Relaxed point defects in RhMn2 (I4/mmm)

Each is one defect in a periodic cell, named by the atoms that it adds and removes. Nearby atoms may have rearranged, and its site needn't be the most stable one. Unless it was free, the lattice is the bulk crystal's, which may come from another functional.

One Mn vacancy (Mn35Rh18, net moment 4.5 μB), relaxed in r2SCAN:
53
Lattice="9.3915 0 0 3.1305 3.1305 -8.6301 -3.1305 9.3915 0" pbc="T T T"
Rh 6.249 3.139 -8.605
Rh 9.412 3.146 -8.608
Rh 9.413 6.248 -8.592
Rh 3.138 6.265 -8.6
Rh 6.25 6.256 -8.578
Rh 3.121 9.424 -8.597
Rh 6.286 9.423 -8.592
Rh 9.394 9.411 -8.607
Mn 7.83 4.691 -7.152
Mn 1.57 7.84 -7.158
Mn 7.839 7.83 -7.152
Mn 4.696 7.854 -7.152
Mn 4.704 10.982 -7.159
Mn 4.618 4.625 -7.108
Mn 11.049 4.625 -7.113
Mn 1.485 11.046 -7.117
Mn 7.915 11.049 -7.119
Mn 9.414 6.248 -5.757
Mn 6.248 6.26 -5.756
Mn 3.12 9.428 -5.756
Mn 6.287 9.418 -5.756
Mn 6.269 3.139 -5.732
Mn 9.396 3.143 -5.733
Mn 3.14 6.29 -5.735
Mn 0.003 9.386 -5.735
Rh 1.586 1.587 -4.316
Rh 4.686 1.586 -4.311
Rh 7.834 1.589 -4.3
Rh 1.586 4.702 -4.312
Rh 4.691 4.702 -4.312
Rh 7.83 4.699 -4.298
Rh 1.572 7.837 -4.299
Rh 7.836 7.813 -4.304
Rh 4.697 7.858 -4.304
Mn 6.245 3.144 -2.854
Mn 3.138 3.151 -2.893
Mn 9.419 3.151 -2.854
Mn 0.03 6.245 -2.857
Mn 6.238 6.248 -2.859
Mn 3.141 6.26 -2.853
Mn 0.002 9.409 -2.859
Mn 3.113 9.429 -2.86
Mn 6.294 9.422 -2.87
Mn 7.829 1.589 -1.451
Mn -1.554 7.817 -1.458
Mn 4.695 7.841 -1.457
Mn 1.589 1.596 -1.438
Mn 4.687 1.581 -1.417
Mn 1.582 4.716 -1.404
Mn 4.693 4.685 -1.404
Mn 7.83 4.705 -1.427
Mn 1.573 7.841 -1.429
Rh 6.271 9.405 -0.056

One Rh vacancy (Mn36Rh17, net moment 1.8 μB), relaxed in r2SCAN:
53
Lattice="9.3915 0 0 3.1305 3.1305 -8.6301 -3.1305 9.3915 0" pbc="T T T"
Rh 6.231 6.238 -8.628
Rh 9.388 9.346 -8.629
Mn 4.616 4.624 -7.238
Mn 11.041 4.623 -7.238
Mn 7.822 4.693 -7.179
Mn 1.566 7.823 -7.179
Mn 7.827 7.789 -7.186
Mn 4.694 7.856 -7.186
Mn 1.48 11.035 -7.237
Mn 4.698 10.963 -7.179
Mn 7.908 11.033 -7.238
Mn 6.243 3.132 -5.772
Mn 9.409 3.142 -5.775
Mn 3.134 6.25 -5.773
Mn 6.229 6.228 -5.784
Mn 9.42 6.229 -5.78
Mn 0.001 9.395 -5.783
Mn 3.101 9.422 -5.787
Mn 6.291 9.415 -5.815
Mn 3.132 3.139 -5.689
Rh 1.565 1.565 -4.315
Rh 4.688 1.564 -4.297
Rh 1.57 4.707 -4.284
Rh 4.693 4.683 -4.284
Rh 7.824 4.694 -4.314
Rh 1.567 7.828 -4.317
Rh 4.698 7.839 -4.346
Rh 7.822 7.815 -4.346
Rh 4.703 10.958 -4.334
Mn -0.029 6.293 -2.85
Mn 6.258 6.272 -2.857
Mn -0.017 9.38 -2.855
Mn 3.148 9.39 -2.858
Mn 6.26 9.383 -2.941
Mn 3.101 3.107 -2.815
Mn 6.291 3.1 -2.843
Mn 9.391 3.127 -2.847
Mn 3.163 6.294 -2.846
Mn 4.694 1.559 -1.451
Mn 7.825 4.699 -1.451
Mn 1.569 7.828 -1.451
Mn 1.483 1.489 -1.392
Mn 7.911 1.487 -1.393
Mn 1.564 4.733 -1.444
Mn 4.698 4.666 -1.444
Mn -1.65 7.899 -1.393
Mn 4.775 7.898 -1.392
Rh 3.149 0.002 0
Rh 6.29 3.083 0
Rh 0.003 3.176 -0.001
Rh -0.029 6.308 0
Rh 3.161 6.284 -0.002
Rh 3.112 9.389 0
